Relaxed point defects in Sc4Zr2Zn3Cu8Be12 (I4/mmm)

Each is one defect in a periodic cell, named by the atoms that it adds and removes. Nearby atoms may have rearranged, and its site needn't be the most stable one. Unless it was free, the lattice is the bulk crystal's, which may come from another functional.

One Sc vacancy (Be24Cu16Sc7Zn6Zr4), relaxed in r2SCAN:
57
Lattice="3.9724 -3.9724 5.7273 -3.9724 3.9724 5.7273 -7.9447 -7.9447 11.4545" pbc="T T T"
Be -1.975 -1.984 2.86
Cu 0.012 -1.936 4.189
Cu -1.938 0.009 4.185
Zn -0.002 -3.965 5.727
Sc -2.295 -2.306 5.727
Zn -3.945 0.007 5.727
Cu 0.012 -1.936 7.265
Cu -1.938 0.009 7.27
Be -1.17 -3.983 7.794
Be 1.176 -3.973 7.791
Be -3.974 -1.175 7.795
Be -3.958 1.169 7.796
Zr -3.992 -3.98 7.991
Be -1.975 -1.984 8.594
Be -0.002 -5.148 9.387
Be 0.015 -2.804 9.386
Be -5.143 -0.011 9.388
Be -2.797 0 9.391
Cu -2.005 -3.974 9.925
Cu -3.97 -2.029 9.927
Cu -4.049 -5.985 9.989
Cu -5.934 -4.045 9.994
Zn -6.35 -6.394 11.455
Sc -1.73 -6.309 11.455
Zn -3.934 -3.982 11.455
Sc -6.271 -1.683 11.455
Sc -1.676 -1.673 11.455
Cu -4.049 -5.985 12.92
Cu -5.934 -4.045 12.915
Cu -2.005 -3.974 12.984
Cu -3.97 -2.029 12.982
Be -5.109 -7.941 13.51
Be -7.942 -5.136 13.522
Be -7.945 -2.814 13.531
Be -2.806 -7.965 13.558
Zr -7.917 -7.956 13.656
Be -5.937 -9.913 14.301
Be -5.944 -5.959 14.327
Be -2.003 -5.98 14.301
Be -9.909 -5.941 14.335
Be -9.917 -1.987 14.309
Be -5.976 -2.007 14.335
Zr -3.992 -3.98 14.918
Be -3.969 -9.109 15.114
Be -3.973 -6.786 15.105
Be -9.082 -3.968 15.126
Be -6.778 -3.992 15.078
Cu -5.991 -7.951 15.65
Cu -7.923 -5.995 15.618
Sc -5.63 -10.254 17.182
Zn -3.974 -7.964 17.182
Zn -7.948 -7.921 17.182
Sc -10.139 -5.558 17.182
Sc -5.692 -5.636 17.182
Cu -5.991 -7.951 18.714
Cu -7.923 -5.995 18.745
Zr -7.917 -7.956 20.708

One Zr vacancy (Be24Cu16Sc8Zn6Zr3), relaxed in r2SCAN:
57
Lattice="3.9724 -3.9724 5.7273 -3.9724 3.9724 5.7273 -7.9447 -7.9447 11.4545" pbc="T T T"
Be -1.992 -2 2.886
Be 1.994 -1.997 2.882
Cu 0.01 -1.838 4.089
Cu -1.907 -0.028 4.123
Zn 0.032 -3.951 5.73
Sc -2.3 -2.29 5.721
Zn -3.965 0.032 5.737
Cu 0.017 -1.961 7.248
Cu -1.945 0.042 7.249
Be -1.181 -3.973 7.788
Be 1.165 -3.961 7.794
Be -3.968 -1.18 7.785
Be -3.964 1.125 7.79
Zr -3.974 -3.968 8.011
Be -1.986 -5.937 8.575
Be -1.967 -1.967 8.576
Be -0.006 -5.12 9.395
Be 0.041 -2.808 9.398
Be -5.112 0.022 9.401
Be -2.805 0.024 9.394
Cu -3.994 -5.917 9.941
Cu -5.938 -3.969 9.937
Cu -2.005 -3.936 9.935
Cu -3.951 -2.002 9.931
Sc -1.669 -6.269 11.449
Zn -4 -7.937 11.456
Sc -6.332 -6.322 11.476
Zn -3.976 -3.962 11.461
Sc -6.268 -1.666 11.462
Sc -1.609 -1.609 11.463
Cu -3.99 -5.915 12.99
Cu -5.939 -4.002 13
Cu -2.026 -3.935 13.002
Cu -3.928 -2.011 12.994
Be -5.137 -7.936 13.525
Be -2.798 -7.949 13.518
Be -7.951 -2.792 13.525
Be -7.948 -5.135 13.566
Cu -7.929 -7.628 13.79
Be -1.994 -9.91 14.302
Be -9.92 -5.967 14.303
Be -5.974 -5.976 14.312
Be -1.996 -5.948 14.316
Zr -4.007 -3.978 14.923
Be -3.969 -9.102 15.133
Be -4.006 -6.792 15.128
Be -9.116 -3.934 15.115
Be -6.798 -3.931 15.125
Cu -6.029 -7.989 15.589
Sc -5.591 -10.283 17.202
Zn -3.978 -7.954 17.187
Zn -7.942 -7.896 17.166
Sc -5.704 -5.657 17.164
Sc -10.243 -5.616 17.157
Cu -5.976 -7.972 18.699
Cu -7.991 -5.961 18.734
Zr -7.908 -7.952 20.598

One Cu vacancy (Be24Cu15Sc8Zn6Zr4), relaxed in r2SCAN:
57
Lattice="3.9724 -3.9724 5.7273 -3.9724 3.9724 5.7273 -7.9447 -7.9447 11.4545" pbc="T T T"
Cu 0.007 -1.941 4.217
Cu -2 -0.037 4.195
Zn 0.002 -3.967 5.73
Sc -2.309 -2.3 5.723
Cu -0.02 -1.938 7.239
Cu -1.932 0.005 7.249
Be -1.172 -3.978 7.791
Be 1.165 -3.968 7.799
Be -3.968 -1.157 7.791
Be -3.964 1.182 7.795
Zr -3.977 -3.979 7.988
Be -1.988 -5.946 8.579
Be -1.982 -1.981 8.584
Be 1.959 -1.982 8.561
Be -1.98 1.975 8.598
Be -0.024 -5.143 9.383
Be 0.009 -2.808 9.389
Be -5.13 0.006 9.39
Be -2.803 0.004 9.39
Cu -3.98 -5.921 9.92
Cu -5.918 -3.968 9.921
Cu -2.024 -3.96 9.924
Cu -3.97 -2.022 9.921
Sc -1.677 -6.283 11.44
Sc -6.269 -6.286 11.472
Zn -7.936 -3.973 11.454
Zn -3.972 -3.977 11.462
Zn -0.011 -3.965 11.465
Sc -6.274 -1.679 11.455
Sc -1.658 -1.66 11.468
Cu -3.952 -5.918 12.986
Cu -5.933 -3.978 12.988
Cu -2.02 -3.972 12.992
Cu -3.969 -2.018 12.979
Be -2.812 -7.959 13.509
Be -5.129 -7.95 13.517
Be -7.95 -5.133 13.541
Be -7.955 -2.814 13.515
Zr -7.941 -7.903 13.799
Be -1.994 -9.92 14.314
Be -5.933 -5.964 14.286
Be -1.988 -5.961 14.311
Be -1.987 -1.995 14.317
Zr -3.989 -3.974 14.917
Be -3.949 -9.112 15.126
Be -3.982 -6.788 15.115
Be -9.115 -3.949 15.102
Be -6.788 -3.948 15.102
Cu -5.95 -7.99 15.646
Zn -7.947 -7.872 17.114
Sc -5.717 -5.681 17.138
Sc -5.637 -10.247 17.21
Sc -10.191 -5.663 17.154
Zn -7.948 -3.975 17.165
Cu -6.01 -7.945 18.7
Cu -7.95 -5.992 18.741
Zr -7.93 -7.955 20.647

One Be vacancy (Be23Cu16Sc8Zn6Zr4), relaxed in r2SCAN:
57
Lattice="3.9724 -3.9724 5.7273 -3.9724 3.9724 5.7273 -7.9447 -7.9447 11.4545" pbc="T T T"
Zr -0.003 -0.015 2.292
Be -1.987 -1.985 2.867
Be 1.977 -1.983 2.865
Cu -0.009 -1.948 4.194
Cu -1.96 0.005 4.193
Sc -2.297 -2.294 5.727
Sc 2.254 -2.293 5.708
Zn -3.973 0 5.729
Cu -0.003 -1.946 7.263
Cu -1.945 0.009 7.263
Be -1.165 -3.979 7.787
Be 1.166 -3.949 7.793
Be -3.968 -1.16 7.793
Be -3.973 1.17 7.789
Zr -3.971 -3.96 7.994
Be -5.955 -1.994 8.588
Be -1.988 -1.989 8.587
Be 1.93 -1.985 8.633
Be -0.005 -5.139 9.384
Be -0.029 -2.819 9.398
Be -5.138 -0.004 9.389
Be -2.809 0 9.393
Cu -3.965 -5.949 9.903
Cu -5.922 -3.979 9.928
Cu -2.017 -3.977 9.916
Cu -3.975 -2.022 9.931
Sc -6.238 -6.265 11.446
Zn -3.962 -3.985 11.443
Sc -1.669 -6.266 11.463
Zn -7.946 -3.993 11.484
Sc -6.281 -1.692 11.468
Sc -1.67 -1.667 11.455
Zn -3.985 0.002 11.451
Cu -3.97 -5.927 12.985
Cu -5.923 -3.991 12.984
Cu -2.028 -3.969 12.99
Cu -3.954 -2.01 12.98
Be -2.81 -7.957 13.52
Be -5.14 -7.926 13.526
Be -7.947 -2.78 13.493
Be -9.922 -2.002 14.312
Be -5.963 -2.001 14.312
Be -5.9 -5.964 14.365
Zr -3.979 -3.978 14.92
Be -3.969 -9.105 15.137
Be -3.942 -6.793 15.114
Be -9.135 -3.983 15.127
Be -6.758 -3.988 15.12
Cu -7.944 -5.979 15.587
Cu -5.993 -7.942 15.66
Zn -7.956 -7.929 17.176
Sc -5.652 -5.661 17.184
Sc -10.235 -5.636 17.171
Zn -7.936 -3.985 17.172
Cu -5.996 -7.959 18.711
Cu -7.965 -5.978 18.736
Zr -7.937 -7.937 20.653

One Zn vacancy (Be24Cu16Sc8Zn5Zr4), relaxed in r2SCAN:
57
Lattice="3.9724 -3.9724 5.7273 -3.9724 3.9724 5.7273 -7.9447 -7.9447 11.4545" pbc="T T T"
Be -1.986 -1.986 2.864
Cu 0.002 -1.954 4.186
Cu -1.94 0.004 4.203
Zn 0 -3.972 5.727
Sc -2.298 -2.299 5.727
Zn -3.972 0 5.727
Cu 0.002 -1.954 7.269
Cu -1.94 0.004 7.252
Be -1.165 -3.978 7.799
Be 1.165 -3.966 7.799
Be -3.972 -1.169 7.788
Be -3.972 1.169 7.788
Zr -3.959 -3.996 7.974
Be -5.959 -5.959 8.591
Be -1.986 -1.986 8.591
Be 0 -5.141 9.394
Be 0 -2.803 9.394
Be -5.138 -0.006 9.382
Be -2.807 0.006 9.382
Cu -5.94 -3.978 9.895
Cu -2.032 -3.976 9.93
Cu -3.974 -2.018 9.913
Cu -3.972 -5.918 9.955
Zn -3.972 -7.945 11.455
Sc -1.669 -6.28 11.455
Sc -6.292 -6.21 11.455
Zn -4.009 -3.95 11.455
Sc -6.299 -1.749 11.455
Sc -1.674 -1.673 11.455
Cu -3.972 -5.918 12.954
Cu -5.94 -3.978 13.014
Cu -2.032 -3.976 12.979
Cu -3.974 -2.018 12.996
Be -2.806 -7.95 13.504
Be -5.138 -7.939 13.504
Be -7.944 -5.123 13.555
Be -7.946 -2.821 13.555
Zr -7.958 -7.921 13.701
Be -5.951 -9.92 14.32
Be -5.959 -5.959 14.318
Be -1.994 -5.969 14.32
Be -9.923 -5.948 14.316
Be -5.966 -1.997 14.316
Zr -3.959 -3.996 14.935
Be -3.971 -9.096 15.081
Be -3.974 -6.794 15.081
Be -9.111 -3.967 15.132
Be -6.779 -3.978 15.132
Cu -5.977 -7.939 15.622
Cu -7.945 -5.999 15.682
Sc -5.618 -10.168 17.182
Zn -7.908 -7.967 17.182
Sc -5.625 -5.707 17.182
Sc -10.248 -5.637 17.182
Cu -5.977 -7.939 18.741
Cu -7.945 -5.999 18.681
Zr -7.958 -7.921 20.663
